Relaxed structures from a DFT study of an O vacancy near the interface of amorphous Al2O3 on β-Ga2O3(-201)

They can include metastable forms and reference structures, such as a clean host or a free molecule. Learned potentials proposed many of the starting structures, and made any amorphous part.

A periodic cell (Al48Ga60O161, charge +1, net moment 1 μB), relaxed in r2SCAN:
269
Lattice="10.5862 0 0 0.3246 10.5813 0 0 0 25.3893" pbc="T T T"
Al 9.664 5.746 -0.002
Al 0.498 9.96 0.049
Ga 6.013 8.665 0.157
Ga 3.72 6.622 0.294
Ga 7.825 0.171 0.377
Ga 9.872 2.255 0.417
Ga 1.712 4.222 0.514
O 3.411 4.821 0.831
O 5.49 6.928 0.793
O 7.674 9.076 1.003
O 0.992 2.655 1.09
O 0.476 5.547 1.111
O 4.819 9.971 1.083
O 9.598 0.476 1.165
O 6.676 1.473 1.239
O 6.204 4.038 1.206
O 8.432 6.182 1.195
O 3.905 1.903 1.267
O 2.639 7.707 1.282
O 10.524 8.513 1.306
O 1.876 10.448 1.315
O 8.809 3.41 1.426
Ga 4.358 3.756 2.134
Ga 6.464 5.887 2.079
Ga 8.709 8.035 2.214
Ga 3.231 9.283 2.184
Ga 2.094 1.596 2.257
Ga 1.071 7.203 2.277
Ga 5.072 0.803 2.465
Ga 7.282 2.909 2.521
Ga 9.38 4.965 2.528
Ga 10.852 10.114 2.64
O 2.762 3.214 3.163
O 4.941 5.317 3.153
O 7.13 7.379 3.162
O 3.328 0.372 3.308
O 9.915 6.731 3.275
O 5.519 2.522 3.353
O 7.665 4.657 3.377
O 2.095 6.035 3.435
O 4.306 8.191 3.408
O 1.51 8.84 3.409
O 0.636 1.078 3.486
O 9.275 9.453 3.459
O 6.481 10.252 3.492
O 8.345 1.763 3.596
O 10.537 3.927 3.566
Ga 3.796 6.508 3.99
Ga 5.996 8.542 4.038
Ga 1.67 4.368 4.089
Ga 7.808 0.104 4.169
Ga 10.025 2.267 4.168
Ga 9.746 6.892 5.149
Ga 3.184 0.52 5.173
Ga 5.371 2.65 5.22
Ga 7.552 4.777 5.235
Ga 1.372 8.961 5.256
O 4.89 0.954 5.718
O 9.262 5.21 5.732
O 0.844 7.285 5.749
O 7.072 3.083 5.755
O 3.058 9.431 5.759
O 4.206 3.849 5.932
O 1.481 4.495 5.944
O 6.388 5.972 5.939
O 3.655 6.615 5.881
O 8.587 8.065 5.943
O 5.848 8.718 5.908
O 7.672 0.266 6.002
O 2.047 1.723 5.956
O 9.86 2.396 6.005
O 10.776 10.175 5.971
Ga 4.838 5.383 6.941
Ga 0.489 1.139 6.98
Ga 8.091 2.029 7.022
Ga 2.665 3.254 6.97
Ga 10.277 4.145 6.995
Ga 1.887 6.235 6.962
Ga 7.035 7.494 6.956
Ga 4.085 8.351 6.953
Ga 9.216 9.595 6.979
Ga 6.24 10.483 6.982
O 9.3 0.774 8.002
O 6.53 1.444 8.017
O 0.906 2.899 7.993
O 8.716 3.571 8.023
O 3.094 5.016 7.981
O 0.339 5.66 8.016
O 5.264 7.116 7.977
O 2.516 7.774 7.97
O 7.441 9.225 7.99
O 4.703 9.887 7.989
O 1.519 0.075 8.216
O 3.701 2.199 8.215
O 5.865 4.325 8.22
O 8.053 6.426 8.216
O 10.242 8.533 8.218
Ga 3.222 0.507 8.748
Ga 1.361 8.965 8.744
Ga 5.384 2.647 8.792
Ga 7.554 4.76 8.801
Ga 9.751 6.852 8.765
Ga 9.156 0.902 9.845
Ga 0.753 3.034 9.839
Ga 2.953 5.132 9.831
Ga 5.143 7.227 9.83
Ga 7.31 9.35 9.839
O 0.258 1.359 10.426
O 2.446 3.468 10.435
O 6.818 7.68 10.446
O 8.99 9.807 10.432
O 4.624 5.579 10.474
O 3.093 0.63 10.615
O 7.984 2.096 10.622
O 10.147 4.225 10.59
O 9.614 6.988 10.644
O 3.977 8.422 10.592
O 1.221 9.089 10.61
O 6.146 10.562 10.593
O 5.246 2.777 10.671
O 7.411 4.89 10.679
O 1.798 6.313 10.652
Ga 1.324 0.256 11.597
Ga 6.434 1.507 11.619
Ga 8.609 3.642 11.617
Ga 0.189 5.754 11.601
Ga 2.419 7.871 11.596
Ga 10.042 8.721 11.633
Ga 4.608 9.964 11.581
Ga 3.5 2.385 11.652
Ga 5.654 4.514 11.721
Ga 7.835 6.618 11.703
O 1.957 1.774 12.627
O 2.863 9.584 12.634
O 10.681 10.255 12.622
O 4.711 1.161 12.713
O 6.888 3.28 12.747
O 4.073 3.944 12.728
O 0.661 7.519 12.727
O 8.501 8.141 12.691
O 7.454 0.437 12.837
O 9.63 2.578 12.825
O 1.164 4.666 12.798
O 9.037 5.392 12.764
O 6.28 6.047 12.755
O 5.638 8.913 12.828
O 3.401 6.863 12.941
Ga 9.169 0.874 13.274
Ga 0.766 2.961 13.307
Ga 2.829 5.174 13.291
Ga 5.106 7.278 13.435
Ga 7.329 9.334 13.391
Al 2.818 9.655 14.391
Al 4.668 1.167 14.5
Al 6.895 3.316 14.523
Al 0.538 7.651 14.5
Al 9.05 5.461 14.556
O 4.446 10.122 14.95
O 6.291 1.73 15.047
O 1.292 0.132 15.088
O 9.064 0.934 15.125
O 0.702 2.821 15.126
O 8.526 3.831 15.148
O 2.627 4.983 15.132
O 10.661 6.011 15.059
O 2.159 8.168 15.13
O 5.656 4.469 15.2
O 3.486 2.269 15.292
O 5.272 7.387 15.313
O 9.96 8.709 15.315
O 7.244 9.46 15.252
O 7.941 6.575 15.414
Al 3.952 3.952 15.711
Al 6.302 6.058 15.865
Al 1.819 1.611 15.96
Al 10.544 10.285 16.036
Al 7.297 0.599 16.124
Al 9.695 2.583 16.093
Al 5.545 9.065 16.197
Al 1.221 5.294 16.265
Al 8.457 8.29 16.389
Al 2.381 8.27 16.935
O 0.17 1.288 16.96
O 5.647 0.141 17.084
O 8.139 2.075 17.124
O 0.203 4.128 17.193
O 8.82 10.088 17.152
O 3.717 4.419 17.33
O 1.515 6.741 17.305
O 3.958 9.048 17.279
O 6.813 8.172 17.384
O 1.002 9.322 17.44
O 2.556 0.997 17.528
O 6.47 5.505 17.549
O 9.295 7.168 17.684
Al 4.084 0.196 17.956
Al 0.964 0.312 18.281
Al 5.041 4.67 18.347
Al 8.046 6.028 18.284
Al 7.494 2.978 18.47
O 5.749 3.107 18.647
Al 0.339 7.418 18.609
O 8.582 4.364 18.749
Al 8.352 0.342 18.765
Al 10.393 4.21 18.893
Al 6.774 8.408 19.143
O 9.982 0.619 19.31
O 7.444 1.635 19.622
O 10.759 5.822 19.588
O 2.311 7.77 19.618
O 4.57 0.649 19.673
O 4.584 5.646 19.716
O 5.072 8.532 19.719
O 7.968 9.574 19.724
O 7.512 6.859 19.75
O 2.006 10.511 19.867
O 0.351 2.961 20.008
O 10.488 8.503 19.996
Al 3.879 7.227 20.101
Al 5.774 2.055 20.234
Al 0.512 0.996 20.693
Al 1.535 8.904 20.824
Al 4.535 9.901 20.834
Al 9.25 9.438 21.043
O 5.931 3.7 21.11
Al 0.268 6.092 21.327
Al 5.12 5.3 21.431
Al 7.98 6.547 21.42
Al 0.538 3.258 21.718
O 9.216 5.324 21.84
O 4.188 6.903 21.817
O 3.079 9.451 21.832
O 10.697 10.362 21.813
O 5.557 1.461 21.976
O 1.545 1.85 21.997
O 1.315 4.802 21.991
O 8.758 8.006 22.024
O 1.038 7.489 22.06
O 5.719 9.351 22.057
O 7.987 0.062 22.244
O 6.47 6.25 22.169
O 9.608 2.563 22.379
O 4.233 4.378 22.721
Al 6.329 0.083 22.765
Al 5.571 3.103 22.826
Al 5.549 7.7 22.855
Al 8.754 3.962 23.069
Al 9.37 0.765 23.21
Al 2.631 4.778 23.218
O 7.103 3.796 23.613
Al 3.2 9.43 23.62
Al 1.832 1.691 23.75
Al 1.103 7.42 23.811
Al 8.709 8.275 23.803
O 6.995 7.979 24.017
O 3.154 0.548 24.119
O 2.042 3.407 24.166
O 2.317 6.189 24.248
O 4.386 8.227 24.207
O 9.989 7.077 24.278
O 1.611 9.013 24.295
O 0.291 1.044 24.35
O 5.26 2.413 24.449
O 9.492 9.768 24.353
O 9.739 4.285 24.467
O 6.348 10.53 24.513
O 8.315 1.718 24.642
Al 4.574 0.943 25.211
Al 6.798 2.908 25.227

A periodic cell (Al48Ga60O161), relaxed in r2SCAN:
269
Lattice="10.5862 0 0 0.3246 10.5813 0 0 0 25.3893" pbc="T T T"
Al 0.518 9.944 0.017
Ga 6.004 8.671 0.121
Ga 3.719 6.642 0.232
Ga 9.922 2.261 0.314
Ga 7.864 0.139 0.394
Ga 1.744 4.208 0.474
O 5.486 6.93 0.796
O 3.42 4.846 0.857
O 7.659 9.063 1.014
O 9.639 0.464 1.15
O 1.011 2.654 1.101
O 0.444 5.487 1.09
O 4.811 9.948 1.097
O 3.925 1.904 1.239
O 6.24 4.011 1.161
O 8.432 6.114 1.156
O 6.696 1.429 1.253
O 2.649 7.682 1.295
O 10.525 8.484 1.313
O 1.891 10.422 1.312
O 8.842 3.377 1.394
Ga 6.491 5.867 2.025
Ga 4.381 3.745 2.1
Ga 2.109 1.585 2.231
Ga 8.728 8.014 2.181
Ga 3.25 9.267 2.167
Ga 1.073 7.179 2.252
Ga 5.101 0.782 2.416
Ga 7.305 2.885 2.474
Ga 9.411 4.935 2.485
Ga 10.868 10.102 2.616
O 4.976 5.296 3.149
O 2.793 3.193 3.175
O 7.155 7.353 3.154
O 3.344 0.373 3.296
O 5.535 2.513 3.333
O 9.918 6.707 3.261
O 7.693 4.627 3.357
O 2.099 6.019 3.434
O 4.317 8.178 3.419
O 1.512 8.825 3.409
O 0.655 1.058 3.493
O 9.286 9.442 3.453
O 6.484 10.243 3.505
O 8.355 1.754 3.595
O 10.546 3.915 3.576
Ga 3.81 6.486 3.959
Ga 6.016 8.523 4.016
Ga 1.685 4.345 4.074
Ga 7.819 0.093 4.157
Ga 10.037 2.248 4.153
Ga 9.748 6.889 5.13
Ga 3.187 0.525 5.152
Ga 5.375 2.65 5.19
Ga 7.557 4.771 5.205
Ga 1.373 8.963 5.246
O 4.89 0.96 5.712
O 7.071 3.084 5.747
O 9.261 5.212 5.726
O 0.843 7.286 5.74
O 3.06 9.437 5.751
O 4.217 3.842 5.939
O 1.491 4.49 5.936
O 6.403 5.963 5.944
O 3.665 6.607 5.866
O 8.597 8.059 5.948
O 5.859 8.709 5.898
O 7.679 0.261 5.995
O 2.054 1.719 5.964
O 9.866 2.392 5.998
O 10.782 10.172 5.983
Ga 4.845 5.383 6.944
Ga 1.89 6.236 6.948
Ga 4.089 8.351 6.936
Ga 0.492 1.141 6.992
Ga 8.093 2.031 7.011
Ga 2.67 3.254 6.977
Ga 10.278 4.147 6.985
Ga 7.041 7.491 6.963
Ga 9.219 9.595 6.99
Ga 6.243 10.484 6.97
O 9.295 0.783 8.007
O 6.531 1.447 8.007
O 0.902 2.907 7.993
O 8.714 3.578 8.013
O 3.093 5.026 7.981
O 0.338 5.666 8.005
O 5.261 7.124 7.977
O 2.514 7.781 7.956
O 7.44 9.231 7.993
O 4.703 9.893 7.976
O 1.528 0.069 8.215
O 3.709 2.193 8.211
O 5.875 4.322 8.218
O 8.064 6.424 8.219
O 10.253 8.528 8.215
Ga 3.227 0.506 8.762
Ga 5.389 2.647 8.798
Ga 7.559 4.762 8.814
Ga 9.758 6.854 8.784
Ga 1.366 8.966 8.764
Ga 2.937 5.162 9.841
Ga 5.124 7.26 9.843
Ga 9.141 0.927 9.863
Ga 0.734 3.063 9.85
Ga 7.299 9.373 9.855
O 0.255 1.375 10.4
O 2.44 3.484 10.4
O 4.621 5.597 10.445
O 6.812 7.693 10.429
O 8.989 9.821 10.412
O 3.08 0.647 10.619
O 7.971 2.126 10.631
O 10.13 4.258 10.589
O 9.615 7.016 10.649
O 3.957 8.459 10.594
O 1.21 9.107 10.62
O 6.131 10.58 10.605
O 5.244 2.785 10.663
O 7.406 4.906 10.683
O 1.786 6.348 10.659
Ga 1.302 0.291 11.614
Ga 3.48 2.412 11.649
Ga 10.762 5.785 11.642
Ga 2.405 7.902 11.64
Ga 4.594 9.986 11.629
Ga 6.42 1.532 11.655
Ga 8.6 3.671 11.66
Ga 5.644 4.538 11.723
Ga 7.816 6.649 11.725
Ga 10.027 8.75 11.663
O 1.932 1.819 12.618
O 10.651 10.302 12.612
O 4.676 1.177 12.713
O 4.056 3.973 12.676
O 6.257 6.071 12.741
O 8.47 8.186 12.676
O 2.827 9.623 12.658
O 7.454 0.446 12.829
O 9.645 2.59 12.814
O 6.859 3.313 12.769
O 1.183 4.676 12.783
O 9.045 5.439 12.761
O 0.641 7.553 12.771
O 5.628 8.909 12.845
O 3.415 6.89 12.934
Ga 9.152 0.908 13.335
Ga 2.84 5.203 13.309
Ga 0.759 2.997 13.371
Ga 7.308 9.361 13.444
Ga 5.106 7.282 13.519
Al 2.744 9.727 14.431
Al 4.604 1.201 14.521
Al 6.831 3.37 14.581
Al 9.06 5.525 14.584
Al 0.518 7.665 14.585
O 4.394 10.145 14.94
O 6.227 1.752 15.003
O 1.229 0.228 15.118
O 8.493 3.904 15.071
O 2.679 5.08 15.119
O 10.691 6.01 15.103
O 9.017 0.982 15.16
O 0.678 2.909 15.183
O 2.115 8.246 15.18
O 3.442 2.306 15.33
O 5.559 4.488 15.31
O 7.198 9.488 15.284
O 7.923 6.662 15.361
O 5.263 7.365 15.375
O 9.925 8.756 15.369
Al 3.864 3.978 15.845
Al 1.743 1.677 16.048
Al 6.352 6.064 16.019
Al 10.47 10.36 16.124
Al 7.226 0.695 16.163
Al 9.605 2.734 16.171
Al 5.495 9.084 16.226
Al 1.309 5.241 16.396
Al 8.418 8.293 16.421
O 0.057 1.399 17.035
O 7.929 2.299 17.009
Al 2.287 8.378 17.009
O 5.566 0.17 17.072
O 10.585 4.187 17.191
O 8.714 10.194 17.205
O 1.473 6.809 17.331
O 3.897 9.105 17.291
O 2.999 4.297 17.358
O 6.739 8.105 17.386
O 6.829 5.198 17.477
O 0.938 9.479 17.475
O 2.469 1.07 17.593
O 9.277 7.181 17.714
Al 3.997 0.236 17.953
Al 7.104 3.301 18.276
Al 0.787 0.463 18.429
Al 8.155 5.938 18.368
O 5.276 3.095 18.543
Al 0.316 7.395 18.681
Al 8.144 0.425 18.838
Al 3.808 4.043 18.915
Al 10.298 4.129 18.927
O 8.539 4.279 18.976
Al 6.715 8.325 19.163
O 7.164 1.776 19.394
O 9.734 0.722 19.453
O 10.752 5.763 19.579
O 2.206 7.881 19.606
O 4.46 0.573 19.679
O 4.334 5.595 19.663
O 5.008 8.446 19.724
O 7.817 9.585 19.75
O 7.515 6.814 19.766
O 0.523 2.907 19.875
O 1.455 0.101 19.988
O 10.395 8.54 19.962
Al 3.737 7.205 20.092
Al 5.585 2.065 20.15
Al 2.079 3.216 20.718
Al 1.385 9.073 20.825
Al 4.461 9.822 20.813
Al 0.166 1.292 20.907
O 5.885 3.714 21.009
Al 9.172 9.388 21.013
Al 0.372 5.849 21.331
Al 5.082 5.302 21.352
Al 8.019 6.426 21.426
O 1.651 4.699 21.764
O 9.288 5.205 21.847
O 4.163 6.887 21.798
O 3.006 9.418 21.816
O 5.554 1.469 21.929
O 1.705 1.913 21.905
O 10.665 10.251 21.856
O 0.962 7.356 22.027
O 8.726 7.929 22.008
O 6.455 6.218 22.126
O 5.626 9.332 22.073
O 9.562 2.172 22.185
O 8.244 10.496 22.281
Al 6.26 0.065 22.735
Al 5.658 3.115 22.75
O 4.332 4.401 22.768
Al 5.532 7.655 22.821
Al 8.958 3.693 22.881
Al 9.339 0.63 23.183
Al 2.694 4.749 23.195
O 7.26 3.684 23.491
Al 1.818 1.735 23.637
Al 3.169 9.41 23.589
Al 1.053 7.362 23.759
Al 8.687 8.223 23.762
O 6.967 7.951 24.009
O 3.12 0.539 24.098
O 2.127 3.397 24.189
O 2.279 6.139 24.245
O 4.343 8.174 24.209
O 0.31 1.022 24.317
O 9.945 6.992 24.278
O 1.59 8.948 24.284
O 5.321 2.414 24.401
O 9.817 4.085 24.413
O 9.49 9.699 24.379
O 6.283 10.502 24.498
O 8.313 1.647 24.648
Al 4.553 0.971 25.142
Al 6.872 2.879 25.139
Al 9.638 5.597 25.312

A periodic cell (Al48Ga60O161, charge +1, net moment 1 μB), relaxed in r2SCAN:
269
Lattice="10.5862 0 0 0.3246 10.5813 0 0 0 25.3893" pbc="T T T"
Al 0.519 9.94 0.033
Ga 6.007 8.672 0.142
Ga 9.917 2.257 0.326
Ga 3.723 6.646 0.262
Ga 7.864 0.142 0.4
Ga 1.74 4.207 0.505
O 3.424 4.843 0.845
O 5.49 6.931 0.801
O 7.668 9.062 1.015
O 1.012 2.641 1.094
O 0.444 5.484 1.091
O 4.812 9.957 1.101
O 9.636 0.466 1.152
O 6.699 1.438 1.244
O 3.926 1.906 1.245
O 6.236 4.016 1.162
O 8.432 6.116 1.157
O 2.643 7.692 1.298
O 10.527 8.488 1.314
O 1.89 10.426 1.317
O 8.828 3.385 1.375
Ga 6.492 5.867 2.036
Ga 4.382 3.747 2.104
Ga 2.107 1.585 2.243
Ga 8.728 8.016 2.191
Ga 3.245 9.272 2.18
Ga 1.07 7.188 2.265
Ga 5.094 0.787 2.432
Ga 7.301 2.889 2.479
Ga 9.405 4.941 2.49
Ga 10.865 10.107 2.627
O 4.971 5.299 3.147
O 2.783 3.203 3.163
O 7.153 7.355 3.156
O 3.34 0.375 3.302
O 5.533 2.515 3.335
O 9.917 6.712 3.262
O 7.689 4.63 3.356
O 2.099 6.021 3.43
O 4.317 8.178 3.417
O 1.511 8.829 3.413
O 0.652 1.063 3.495
O 9.284 9.445 3.454
O 6.485 10.243 3.5
O 8.355 1.756 3.588
O 10.543 3.914 3.564
Ga 3.808 6.489 3.965
Ga 6.014 8.525 4.021
Ga 1.678 4.35 4.076
Ga 7.817 0.097 4.159
Ga 10.033 2.253 4.157
Ga 9.743 6.891 5.133
Ga 3.183 0.524 5.161
Ga 5.37 2.651 5.195
Ga 7.552 4.772 5.207
Ga 1.368 8.963 5.252
O 4.887 0.96 5.711
O 7.067 3.084 5.745
O 9.257 5.212 5.722
O 0.839 7.285 5.738
O 3.056 9.436 5.752
O 4.209 3.843 5.933
O 1.483 4.492 5.934
O 6.395 5.964 5.939
O 3.658 6.608 5.866
O 8.589 8.061 5.944
O 5.853 8.71 5.898
O 7.673 0.264 5.995
O 2.047 1.722 5.96
O 9.859 2.395 5.998
O 10.775 10.175 5.979
Ga 4.838 5.383 6.94
Ga 1.884 6.236 6.948
Ga 4.084 8.351 6.938
Ga 0.485 1.143 6.988
Ga 8.086 2.032 7.012
Ga 2.664 3.255 6.973
Ga 10.271 4.147 6.984
Ga 7.034 7.492 6.958
Ga 9.212 9.598 6.986
Ga 6.238 10.485 6.971
O 9.289 0.783 8.003
O 6.524 1.448 8.008
O 0.896 2.907 7.99
O 8.707 3.578 8.012
O 3.086 5.024 7.978
O 0.332 5.666 8.004
O 5.255 7.122 7.975
O 2.508 7.78 7.955
O 7.434 9.231 7.989
O 4.698 9.892 7.976
O 1.52 0.072 8.212
O 3.7 2.195 8.211
O 5.864 4.323 8.216
O 8.054 6.425 8.215
O 10.244 8.531 8.211
Ga 3.22 0.506 8.756
Ga 5.38 2.648 8.795
Ga 7.549 4.763 8.807
Ga 9.749 6.856 8.773
Ga 1.358 8.967 8.754
Ga 0.728 3.058 9.843
Ga 2.93 5.156 9.834
Ga 5.117 7.253 9.838
Ga 7.29 9.369 9.848
Ga 9.133 0.925 9.855
O 0.243 1.374 10.402
O 2.428 3.484 10.407
O 6.801 7.693 10.43
O 8.977 9.822 10.413
O 4.609 5.594 10.451
O 3.074 0.644 10.615
O 7.959 2.12 10.625
O 10.121 4.251 10.582
O 9.604 7.014 10.64
O 3.952 8.452 10.592
O 1.204 9.106 10.612
O 6.124 10.574 10.604
O 5.231 2.784 10.664
O 7.393 4.903 10.677
O 1.78 6.34 10.658
Ga 1.296 0.284 11.601
Ga 6.412 1.526 11.647
Ga 3.472 2.406 11.645
Ga 8.587 3.666 11.643
Ga 10.75 5.78 11.621
Ga 2.398 7.899 11.627
Ga 10.018 8.748 11.646
Ga 4.588 9.979 11.618
Ga 5.631 4.534 11.72
Ga 7.805 6.645 11.713
O 1.925 1.809 12.615
O 2.824 9.619 12.649
O 10.648 10.292 12.613
O 4.67 1.172 12.71
O 4.042 3.969 12.691
O 9.027 5.433 12.748
O 6.251 6.064 12.744
O 0.634 7.555 12.749
O 8.468 8.177 12.679
O 7.44 0.444 12.836
O 9.625 2.587 12.81
O 6.847 3.305 12.76
O 1.157 4.679 12.785
O 3.4 6.891 12.94
O 5.618 8.906 12.851
Ga 9.144 0.9 13.319
Ga 0.744 2.988 13.345
Ga 2.816 5.205 13.29
Ga 7.301 9.353 13.436
Ga 5.098 7.277 13.513
Al 2.746 9.72 14.417
Al 4.602 1.191 14.509
Al 0.497 7.694 14.544
Al 6.824 3.359 14.562
Al 9.029 5.524 14.558
O 4.392 10.14 14.948
O 6.22 1.748 15.014
O 1.231 0.209 15.123
O 8.48 3.9 15.072
O 2.632 5.069 15.116
O 10.653 6.042 15.07
O 9.019 0.982 15.153
O 0.662 2.886 15.159
O 2.102 8.24 15.161
O 3.428 2.295 15.308
O 5.554 4.484 15.29
O 7.195 9.482 15.286
O 7.911 6.652 15.373
O 5.253 7.358 15.378
O 9.917 8.762 15.365
Al 3.853 3.972 15.777
Al 1.742 1.669 16.032
Al 6.337 6.049 16.008
Al 9.604 2.701 16.128
Al 10.474 10.355 16.117
Al 7.226 0.68 16.156
Al 5.494 9.076 16.223
Al 1.228 5.306 16.315
Al 8.412 8.291 16.415
O 0.069 1.393 17.027
O 7.952 2.276 17.011
Al 2.289 8.376 16.979
O 5.573 0.161 17.087
O 10.62 4.204 17.161
O 8.725 10.185 17.202
O 1.475 6.809 17.32
O 3.894 9.099 17.295
O 3.133 4.284 17.352
O 6.741 8.105 17.397
O 6.785 5.202 17.497
O 0.941 9.464 17.484
O 2.478 1.075 17.595
O 9.277 7.179 17.715
Al 4 0.227 17.954
Al 7.179 3.266 18.286
Al 0.811 0.458 18.42
Al 8.133 5.953 18.358
O 5.359 3.045 18.567
Al 0.322 7.417 18.672
Al 8.183 0.407 18.832
Al 4.061 4.164 18.771
Al 10.334 4.165 18.89
O 8.572 4.293 18.946
Al 6.72 8.332 19.17
O 9.771 0.744 19.432
O 7.238 1.769 19.427
O 0.197 5.777 19.577
O 2.203 7.873 19.628
O 4.469 0.595 19.691
O 4.31 5.593 19.724
O 5.008 8.453 19.736
O 0.594 2.94 19.834
O 7.506 6.81 19.776
O 7.833 9.584 19.754
O 1.469 0.103 19.994
O 10.395 8.541 19.971
Al 3.732 7.234 20.139
Al 5.66 2.021 20.176
Al 1.979 3.243 20.843
Al 1.389 9.069 20.841
Al 4.478 9.837 20.831
Al 0.17 1.25 20.904
O 5.833 3.697 21.009
Al 9.17 9.373 21.034
Al 0.366 5.891 21.329
Al 5.089 5.306 21.409
Al 8.023 6.424 21.436
O 1.687 4.744 21.763
O 9.302 5.203 21.835
O 4.175 6.885 21.829
O 3.022 9.419 21.824
O 5.584 1.452 21.94
O 1.717 1.906 21.931
O 10.676 10.244 21.856
O 0.97 7.376 22.043
O 8.73 7.92 22.025
O 6.466 6.208 22.15
O 5.648 9.327 22.075
O 9.59 2.172 22.166
O 8.261 10.497 22.281
Al 6.283 0.049 22.757
Al 5.656 3.093 22.769
O 4.318 4.379 22.777
Al 5.547 7.665 22.85
Al 8.965 3.686 22.881
Al 9.349 0.632 23.196
Al 2.704 4.774 23.242
O 7.261 3.672 23.474
Al 3.177 9.416 23.605
Al 1.825 1.736 23.683
Al 1.055 7.377 23.78
Al 8.694 8.216 23.786
O 6.974 7.952 24.021
O 3.133 0.546 24.107
O 2.109 3.413 24.192
O 4.355 8.189 24.218
O 0.312 1.021 24.318
O 2.288 6.165 24.254
O 9.951 6.986 24.283
O 1.596 8.962 24.29
O 5.327 2.409 24.41
O 9.818 4.088 24.402
O 9.5 9.696 24.379
O 6.297 10.499 24.51
O 8.322 1.643 24.635
Al 4.566 0.965 25.166
Al 6.88 2.879 25.154
Al 9.637 5.59 25.318
